Relaxed surfaces of Ba3Rh2O9 (R-3c)

Miller indices refer to the conventional cell with roughly a = 10.0 Å, c = 13.9 Å. A slab's termination, or an adsorbate's site, needn't be the most stable one. Unless it was free, the lattice is the bulk crystal's, which may come from another functional.

A (01-12) slab (12 Ba, 36 O and 8 Rh atoms), relaxed in r2SCAN:
56
Lattice="7.4002 0 0 0 10.0016 0 0 0 26.5148" pbc="T T F"
O 4.847 6.011 7.944
O 1.147 8.991 7.944
O 2.285 1.539 8.736
O 5.985 3.462 8.736
Ba 2.323 6.662 8.923
Ba 6.023 8.34 8.923
Rh 5.409 5.039 9.387
Rh 1.709 9.963 9.387
O 7.106 5.856 9.562
O 3.406 9.147 9.562
O 7.225 0.684 9.756
O 3.525 4.316 9.756
Ba 4.51 1.733 10.532
Ba 0.81 3.267 10.532
O 4.568 6.525 10.576
O 0.868 8.477 10.576
O 1.879 0.748 11.297
O 5.579 4.253 11.297
O 2.064 5.823 11.473
O 5.764 9.179 11.473
Rh 3.714 5.007 11.642
Rh 0.014 9.996 11.642
O 6.856 1.628 12.293
O 3.156 3.373 12.293
Ba 6.862 6.649 12.349
Ba 3.162 8.353 12.349
O 4.294 5.793 13.209
O 0.594 9.21 13.209
O 4.241 0.792 13.305
O 0.541 4.209 13.305
Ba 1.673 1.648 14.165
Ba 5.373 3.353 14.165
O 1.679 6.629 14.221
O 5.379 8.373 14.221
Rh 4.821 0.006 14.872
Rh 1.121 4.995 14.872
O 6.471 0.822 15.041
O 2.771 4.179 15.041
O 6.656 5.749 15.217
O 2.956 9.253 15.217
O 3.967 1.524 15.938
O 0.267 3.476 15.938
Ba 4.026 6.734 15.981
Ba 0.325 8.268 15.981
O 1.31 5.685 16.758
O 5.01 9.317 16.758
O 1.43 0.855 16.952
O 5.13 4.146 16.952
Rh 3.127 0.038 17.127
Rh 6.827 4.963 17.127
Ba 6.212 1.661 17.59
Ba 2.512 3.339 17.59
O 6.251 6.54 17.778
O 2.55 8.463 17.778
O 3.688 1.01 18.569
O 7.388 3.991 18.569

A (10-14) slab (24 Ba, 72 O and 16 Rh atoms), relaxed in r2SCAN:
112
Lattice="10.0016 0 0 0 12.4416 0 0 0 30.7163" pbc="T T F"
O 9.311 1.778 8.003
O 0.691 7.999 8.003
O 1.68 0.334 8.664
O 8.321 6.555 8.664
O 0.766 5.417 9.138
O 9.235 11.638 9.138
Rh 0.035 0.827 9.328
Rh 9.967 7.048 9.328
Ba 8.626 3.957 9.43
Ba 1.376 10.178 9.43
O 0.817 2.561 10.217
O 9.184 8.782 10.217
Ba 3.184 1.324 10.609
Ba 6.818 7.545 10.609
O 8.554 1.451 10.663
O 1.448 7.672 10.663
O 5.728 0.026 10.965
O 4.273 6.247 10.965
O 0.74 0.18 11.203
O 9.261 6.401 11.203
O 6.647 4.829 11.376
O 3.354 11.05 11.376
Ba 1.65 4.984 11.627
Ba 8.352 11.205 11.627
O 4.21 3.552 11.826
O 5.791 9.773 11.826
Rh 0.021 1.909 11.948
Rh 9.981 8.13 11.948
O 9.235 3.563 12.219
Rh 5.034 5.163 12.225
O 0.767 9.784 12.219
Rh 4.967 11.384 12.225
Ba 6.731 2.167 12.703
Ba 3.271 8.388 12.703
O 1.655 2.215 12.771
O 8.347 8.436 12.771
O 4.217 0.623 13.125
O 5.785 6.844 13.125
O 9.164 0.944 13.288
O 0.837 7.165 13.288
O 3.545 5.646 13.54
O 6.457 11.867 13.54
Ba 8.383 5.686 13.732
Ba 1.618 11.907 13.732
O 5.749 4.429 13.999
O 4.253 10.649 13.999
O 0.834 4.417 14.532
O 9.167 10.638 14.532
Ba 3.33 2.973 14.732
Ba 6.671 9.194 14.732
Rh 5.004 6.134 14.871
Rh 4.998 12.355 14.871
O 8.391 3.126 14.996
O 1.611 9.347 14.996
O 5.807 1.54 15.186
O 4.195 7.761 15.186
O 0.806 1.805 15.527
O 9.196 8.026 15.527
O 3.39 0.22 15.718
O 6.612 6.441 15.718
Rh 9.998 3.433 15.842
Rh 0.003 9.653 15.842
Ba 8.331 0.373 15.981
Ba 1.67 6.594 15.981
O 4.167 5.149 16.181
O 5.835 11.37 16.181
O 9.254 5.138 16.715
O 0.748 11.359 16.715
Ba 6.619 3.881 16.982
Ba 3.383 10.101 16.982
O 1.456 3.921 17.174
O 8.546 10.141 17.174
O 4.164 2.402 17.426
O 5.838 8.623 17.426
O 9.218 2.723 17.589
O 0.784 8.944 17.589
O 6.655 1.131 17.943
O 3.346 7.352 17.943
Ba 1.73 1.179 18.01
Ba 8.272 7.4 18.01
Rh 9.968 4.403 18.488
O 5.768 6.004 18.494
Rh 0.034 10.624 18.488
O 4.234 12.225 18.494
Rh 5.021 1.437 18.765
Rh 4.98 7.658 18.765
O 0.791 6.015 18.888
O 9.211 12.236 18.888
Ba 3.351 4.583 19.086
Ba 6.651 10.803 19.086
O 8.355 4.738 19.338
O 1.646 10.959 19.338
O 5.741 3.166 19.511
O 4.261 9.386 19.511
O 0.727 3.32 19.749
O 9.274 9.541 19.749
O 3.553 1.895 20.05
Ba 8.185 2.022 20.105
O 6.449 8.116 20.05
Ba 1.817 8.242 20.105
O 5.818 0.785 20.497
O 4.184 7.006 20.497
Ba 6.376 5.61 21.284
Ba 3.625 11.831 21.284
Rh 5.036 2.519 21.386
Rh 4.966 8.74 21.386
O 4.235 4.15 21.575
O 5.767 10.371 21.575
O 6.681 3.012 22.05
O 3.321 9.233 22.05
O 4.31 1.568 22.711
O 5.691 7.789 22.711

A (11-26) slab (30 Ba, 90 O and 20 Rh atoms), relaxed in r2SCAN:
140
Lattice="12.4416 0 0 4.4016 15.3444 0 0 0 29.6765" pbc="T T F"
O 15.1 14.545 8.016
O 4.471 0.511 8.321
O 10.311 13.392 8.476
O 5.234 14.202 9.118
O 12.142 1.363 9.216
Ba 12.914 13.52 9.261
O 7.055 0.337 9.455
Rh 9.82 14.863 9.466
Rh 16.047 14.946 9.474
Ba 2.295 0.862 9.872
O 10.503 8.949 9.947
Ba 9.321 11.504 10.08
O 4.544 10.328 10.217
O 8.081 13.919 10.167
O 5.921 7.774 10.375
O 15.415 13.195 10.435
O 9.904 0.167 10.494
O 11.981 11.129 10.846
O 13.238 8.662 10.893
O 4.791 0.703 11.08
O 10.46 13.789 11.15
O 7.131 10.148 11.193
Rh 5.471 9.271 11.334
Rh 11.629 9.356 11.327
Ba 11.124 2.358 11.437
Ba 8.5 7.808 11.44
Ba 5.662 12.754 11.364
O 16.686 15.212 11.459
Ba 14.694 10.875 11.941
Rh 8.73 14.341 12.026
Rh 14.947 14.345 12.006
Ba 7.447 0.662 12.075
Ba 4.931 5.938 12.135
O 3.762 8.391 12.069
O 13.293 13.533 12.085
O 6.134 3.35 12.152
O 1.33 2.406 12.336
O 12.369 4.806 12.44
O 11.092 7.662 12.373
O 9.937 9.965 12.386
O 7.076 15.067 12.448
O 8.421 12.577 12.485
O 4.936 10.522 12.895
O 8.827 3.113 12.974
O 7.548 5.582 13.007
O 6.165 8.246 13.01
O 15.901 13.217 13.123
O 10.245 0.45 13.151
O 12.368 9.726 13.234
O 2.617 4.696 13.276
Ba 13.739 7.315 13.329
Ba 11.176 12.362 13.422
Rh 7.215 3.834 13.546
Rh 13.449 3.792 13.512
O 9.707 14.902 13.512
Ba 4.031 1.979 13.594
Rh 4.438 8.844 13.915
Rh 10.663 8.862 13.932
Ba 0.5 0.162 14.149
O 9.021 8.005 14.077
Ba 7.635 10.543 14.108
O 11.764 2.871 14.266
Ba 10.293 5.446 14.294
O 2.796 9.561 14.341
O 6.267 13.009 14.296
O 4.127 7.073 14.399
O 6.744 2.119 14.547
O 5.535 4.374 14.597
O 13.747 12.149 14.591
O 12.459 14.656 14.631
O 11.663 7.762 15.042
O 1.743 2.7 15.078
O 12.976 4.955 15.127
O 10.375 10.269 15.082
O 3.152 0.001 15.275
O 8.885 12.857 15.333
Ba 9.427 1.628 15.38
O 7.956 4.203 15.408
O 5.414 9.409 15.378
Ba 6.779 6.912 15.525
Ba 4.046 11.875 15.566
O 15.101 14.413 15.597
Rh 13.459 13.556 15.741
Rh 7.243 13.574 15.759
Rh 12.505 3.239 16.128
Ba 3.248 5.095 16.079
Rh 6.271 3.282 16.162
O 14.415 7.517 16.162
Ba 12.946 10.056 16.252
Ba 10.382 15.103 16.344
O 4.661 2.377 16.399
O 11.755 12.692 16.44
O 9.475 6.624 16.523
O 8.221 9.201 16.551
O 12.172 1.492 16.667
O 10.893 3.96 16.7
O 5.515 14.172 16.663
O 6.745 11.896 16.779
O 7.352 2.268 17.234
O 4.604 7.351 17.226
O 3.26 9.842 17.188
O 5.949 4.667 17.338
O 14.185 12.454 17.288
O 13.03 14.757 17.3
Ba 2.348 1.135 17.539
O 1.144 3.724 17.522
Ba 12.273 6.412 17.599
Rh 2.951 8.077 17.647
O 10.829 8.886 17.589
O 7.919 14.027 17.605
Rh 9.175 8.073 17.668
Ba 9.427 11.542 17.733
Ba 8.597 4.716 18.237
O 7.436 7.206 18.214
Ba 15.622 14.61 18.233
Ba 6.019 9.664 18.31
Rh 6.209 13.147 18.339
Rh 12.493 13.062 18.347
O 13.662 8.63 18.524
O 4.55 12.27 18.48
O 2.488 6.371 18.594
O 12.141 11.289 18.828
O 10.885 13.756 18.781
O 9.817 6.907 19.18
O 8.706 9.223 19.239
O 5.76 14.644 19.299
O 3.599 8.499 19.507
O 7.137 12.09 19.456
Ba 14.801 10.915 19.594
O 13.619 13.47 19.726
Ba 4.984 6.212 19.802
O 12.665 6.737 20.219
Rh 8.075 7.472 20.2
Rh 14.301 7.555 20.208
Ba 11.208 8.899 20.413
O 7.579 5.711 20.458
O 6.446 8.217 20.555
O 13.811 9.026 21.198
O 2.807 6.563 21.353
O 9.022 7.873 21.658

A (11-20) slab (18 Ba, 54 O and 12 Rh atoms), relaxed in r2SCAN:
84
Lattice="7.4002 0 0 1.2829 10.8339 0 0 0 29.1394" pbc="T T F"
O 0.743 0.953 7.988
O 3.598 4.464 7.989
O 6.512 8.125 8.035
Ba 1.413 6.33 8.132
Ba 4.211 9.921 8.132
Ba 5.871 2.709 8.2
O 6.239 5.442 8.716
O 3.97 7.25 8.708
O 1.654 9.001 8.707
O 6.785 10.809 8.715
O 3.211 1.877 8.861
O 1.131 3.54 8.861
Rh 5.637 7.016 9.461
Rh 7.387 9.235 9.46
Rh 1.31 1.634 9.572
Rh 3.031 3.783 9.572
O 7.53 7.319 10.235
O 5.494 8.932 10.235
O 1.87 0.055 10.385
O 7.055 1.839 10.404
O 4.687 3.577 10.404
O 2.471 5.362 10.385
O 2.171 2.708 11.083
O 5.109 6.368 11.114
O 7.915 9.884 11.113
Ba 4.42 0.889 11.283
Ba 7.322 4.527 11.283
Ba 2.812 8.125 11.254
Ba 0.726 0.908 12.888
Ba 3.616 4.509 12.888
O 1.383 6.363 12.931
Ba 6.513 8.125 12.855
O 4.242 9.888 12.931
O 5.871 2.708 13.101
O 5.552 0.062 13.777
O 3.359 1.818 13.775
O 0.983 3.598 13.776
O 6.191 5.355 13.777
O 3.819 7.318 13.804
O 1.806 8.933 13.804
Rh 4.997 1.62 14.586
Rh 6.746 3.797 14.586
Rh 1.938 7.037 14.553
Rh 3.687 9.214 14.553
O 6.878 1.901 15.335
O 4.864 3.516 15.335
O 2.493 5.479 15.363
O 7.7 7.235 15.364
O 5.325 9.015 15.364
O 3.132 10.772 15.363
O 2.813 8.125 16.039
O 4.442 0.946 16.208
O 7.3 4.471 16.208
Ba 2.171 2.708 16.285
Ba 5.067 6.324 16.251
Ba 7.958 9.926 16.251
Ba 5.871 2.708 17.886
Ba 1.361 6.306 17.857
Ba 4.263 9.944 17.857
O 0.768 0.951 18.026
O 3.574 4.467 18.026
O 6.512 8.125 18.056
O 3.996 7.256 18.735
O 1.628 8.994 18.735
O 6.212 5.472 18.755
O 6.813 10.779 18.754
O 3.189 1.902 18.905
O 1.152 3.515 18.905
Rh 5.652 7.051 19.567
Rh 7.373 9.2 19.567
Rh 1.296 1.599 19.679
Rh 3.046 3.818 19.679
O 7.552 7.294 20.278
O 5.472 8.957 20.278
O 1.897 0.025 20.424
O 7.029 1.833 20.431
O 4.712 3.584 20.432
O 2.444 5.392 20.424
Ba 2.812 8.126 20.939
Ba 4.471 0.913 21.008
Ba 7.27 4.504 21.008
O 2.17 2.708 21.104
O 5.085 6.37 21.151
O 7.94 9.881 21.151
